Relaxed structures from a DFT study of cyclo[CCCHCHCH] adsorbed on Si/Ti-terminated C54-TiSi2(131) (axes a < b < c)

They can include metastable forms and reference structures, such as a clean host or a free molecule. Learned potentials proposed many of the starting structures, and made any amorphous part.

A slab (C5H3Si48Ti24), relaxed in rev-vdW-DF2 with the first 36 atoms held:
80
Lattice="11.2998 0 0 -0.3276 9.7828 0 0 0 25" pbc="T T F"
Ti 2.534 0.134 6.02
Si -0.004 1.211 6
Si 8.731 2.317 6.04
Ti 6.192 3.394 6.02
Si 3.653 4.472 6
Si 1.088 5.578 6.04
Ti 9.849 6.655 6.02
Si 7.311 7.733 6
Si 4.746 8.839 6.04
Si 6.667 0.95 6.575
Si 4.103 2.057 6.615
Ti 1.564 3.134 6.596
Si 10.325 4.211 6.575
Si 7.76 5.317 6.615
Ti 5.221 6.395 6.596
Si 2.682 7.472 6.575
Si 0.117 8.578 6.615
Ti 8.879 9.656 6.596
Si 4.083 0.167 8.302
Si 1.518 1.274 8.342
Ti 10.279 2.351 8.322
Si 7.74 3.428 8.302
Si 5.175 4.535 8.342
Ti 2.636 5.612 8.322
Si 0.098 6.689 8.302
Si 8.832 7.796 8.342
Ti 6.294 8.873 8.322
Si 8.189 1.013 8.918
Ti 5.651 2.09 8.898
Si 3.112 3.168 8.878
Si 0.547 4.274 8.918
Ti 9.308 5.351 8.898
Si 6.769 6.428 8.878
Si 4.204 7.535 8.918
Ti 1.666 8.612 8.898
Si 10.427 9.69 8.878
Si 0.54 2.369 10.611
Si 9.326 3.464 10.592
Si 4.162 5.654 10.589
Si 7.831 8.911 10.616
Si 5.582 0.272 10.702
Ti 3.047 1.333 10.684
Ti 6.717 4.581 10.678
Si 1.61 6.79 10.703
Ti 10.368 7.85 10.684
Ti 9.744 1.026 11.203
Si 7.234 2.147 11.171
Ti 2.094 4.3 11.184
Si 10.888 5.404 11.184
Ti 5.74 7.566 11.25
Si 3.23 8.675 11.185
Si 4.619 3.259 11.274
Si 8.283 6.514 11.292
Si 0.626 9.767 11.293
Si 8.358 4.462 12.784
Si 5.487 5.627 12.805
Ti 7.125 0.336 12.881
Ti 10.81 3.523 12.869
Ti 3.154 6.818 12.909
Si 4.675 1.341 12.97
Si 1.961 2.47 12.959
Si 0.674 7.809 13.02
Si 9.253 8.988 13
Ti 2.539 0.01 13.448
Si 11.256 1.027 13.502
Si 8.795 2.07 13.511
Ti 6.253 3.3 13.481
Si 3.53 4.302 13.542
Si 1.112 5.379 13.463
Si 7.094 7.714 13.452
Si 4.684 8.741 13.541
Ti 9.824 6.435 13.559
C 8.173 5.232 14.553
C 7.894 6.646 14.742
C 9.344 4.95 15.361
H 9.806 3.969 15.487
C 8.883 7.181 15.636
C 9.771 6.143 15.998
H 8.934 8.213 15.977
H 10.628 6.236 16.664

A slab (C5H3Si48Ti24), relaxed in rev-vdW-DF2 with the first 36 atoms held:
80
Lattice="11.2998 0 0 -0.3276 9.7828 0 0 0 25" pbc="T T F"
Ti 2.534 0.134 6.02
Si -0.004 1.211 6
Si 8.731 2.317 6.04
Ti 6.192 3.394 6.02
Si 3.653 4.472 6
Si 1.088 5.578 6.04
Ti 9.849 6.655 6.02
Si 7.311 7.733 6
Si 4.746 8.839 6.04
Si 6.667 0.95 6.575
Si 4.103 2.057 6.615
Ti 1.564 3.134 6.596
Si 10.325 4.211 6.575
Si 7.76 5.317 6.615
Ti 5.221 6.395 6.596
Si 2.682 7.472 6.575
Si 0.117 8.578 6.615
Ti 8.879 9.656 6.596
Si 4.083 0.167 8.302
Si 1.518 1.274 8.342
Ti 10.279 2.351 8.322
Si 7.74 3.428 8.302
Si 5.175 4.535 8.342
Ti 2.636 5.612 8.322
Si 0.098 6.689 8.302
Si 8.832 7.796 8.342
Ti 6.294 8.873 8.322
Si 8.189 1.013 8.918
Ti 5.651 2.09 8.898
Si 3.112 3.168 8.878
Si 0.547 4.274 8.918
Ti 9.308 5.351 8.898
Si 6.769 6.428 8.878
Si 4.204 7.535 8.918
Ti 1.666 8.612 8.898
Si 10.427 9.69 8.878
Si 0.52 2.384 10.619
Si 9.3 3.475 10.611
Si 4.154 5.657 10.593
Si 7.817 8.919 10.62
Si 5.587 0.262 10.7
Ti 3.045 1.326 10.676
Ti 6.691 4.587 10.703
Si 1.609 6.798 10.701
Ti 10.364 7.859 10.674
Ti 9.738 1.022 11.203
Si 7.231 2.138 11.164
Ti 2.086 4.308 11.207
Si 10.899 5.418 11.175
Si 3.241 8.677 11.19
Si 4.601 3.253 11.269
Si 8.267 6.529 11.283
Ti 5.748 7.544 11.3
Si 0.632 9.774 11.277
Si 8.425 4.463 12.694
Ti 7.128 0.347 12.899
Ti 10.803 3.54 12.882
Ti 3.145 6.804 12.887
Si 4.676 1.341 12.974
Si 1.998 2.468 12.964
Si 5.504 5.657 13.01
Si 0.676 7.798 12.966
Si 9.346 9.013 13.012
Ti 6.299 3.276 13.443
Si 7.332 7.774 13.449
Ti 2.537 0.012 13.457
Si -0.031 1.054 13.503
Si 3.53 4.322 13.513
Si 1.092 5.388 13.523
Ti 9.839 6.458 13.482
Si 4.673 8.716 13.511
Si 8.831 2.037 13.575
C 6.713 5.317 14.483
C 7.708 6.384 14.605
C 6.955 4.408 15.555
C 8.569 6.047 15.692
H 6.326 3.56 15.868
H 9.338 6.691 16.137
C 8.112 4.831 16.249
H 8.563 4.312 17.094

A slab (C5H3Si48Ti24), relaxed in rev-vdW-DF2 with the first 36 atoms held:
80
Lattice="11.2998 0 0 -0.3276 9.7828 0 0 0 25" pbc="T T F"
Ti 2.534 0.134 6.02
Si -0.004 1.211 6
Si 8.731 2.317 6.04
Ti 6.192 3.394 6.02
Si 3.653 4.472 6
Si 1.088 5.578 6.04
Ti 9.849 6.655 6.02
Si 7.311 7.733 6
Si 4.746 8.839 6.04
Si 6.667 0.95 6.575
Si 4.103 2.057 6.615
Ti 1.564 3.134 6.596
Si 10.325 4.211 6.575
Si 7.76 5.317 6.615
Ti 5.221 6.395 6.596
Si 2.682 7.472 6.575
Si 0.117 8.578 6.615
Ti 8.879 9.656 6.596
Si 4.083 0.167 8.302
Si 1.518 1.274 8.342
Ti 10.279 2.351 8.322
Si 7.74 3.428 8.302
Si 5.175 4.535 8.342
Ti 2.636 5.612 8.322
Si 0.098 6.689 8.302
Si 8.832 7.796 8.342
Ti 6.294 8.873 8.322
Si 8.189 1.013 8.918
Ti 5.651 2.09 8.898
Si 3.112 3.168 8.878
Si 0.547 4.274 8.918
Ti 9.308 5.351 8.898
Si 6.769 6.428 8.878
Si 4.204 7.535 8.918
Ti 1.666 8.612 8.898
Si 10.427 9.69 8.878
Si 0.512 2.383 10.611
Si 4.167 5.657 10.613
Si 7.819 8.904 10.615
Si 5.58 0.26 10.669
Ti 3.051 1.331 10.664
Si 9.253 3.511 10.681
Ti 6.705 4.584 10.654
Si 1.602 6.782 10.688
Ti 10.342 7.869 10.76
Si 7.223 2.152 11.166
Ti 2.095 4.295 11.17
Si 10.887 5.395 11.171
Ti 5.73 7.561 11.248
Si 3.225 8.664 11.164
Si 0.963 0.007 11.282
Ti 9.735 1.029 11.267
Si 4.614 3.259 11.251
Si 8.259 6.521 11.353
Ti 7.118 0.299 12.838
Si 4.67 1.294 12.902
Ti 10.798 3.52 12.879
Si 8.333 4.517 12.883
Ti 3.172 6.806 12.892
Si 0.734 7.783 12.916
Si 1.997 2.496 12.957
Si 5.686 5.664 12.96
Si 9.199 9.159 13.281
Ti 2.544 0.002 13.426
Ti 6.214 3.239 13.444
Si 0.064 1.054 13.493
Si 3.597 4.321 13.457
Si 1.167 5.332 13.482
Si 8.728 2.111 13.555
Ti 9.942 6.42 13.573
Si 6.982 7.686 13.618
Si 4.684 8.72 13.563
C 8.254 7.206 14.901
C 9.354 8.151 14.862
C 10.458 7.55 15.545
C 8.706 6.04 15.587
H 0.127 8.008 15.733
H 8.123 5.147 15.8
C 10.049 6.261 15.99
H 10.662 5.559 16.552
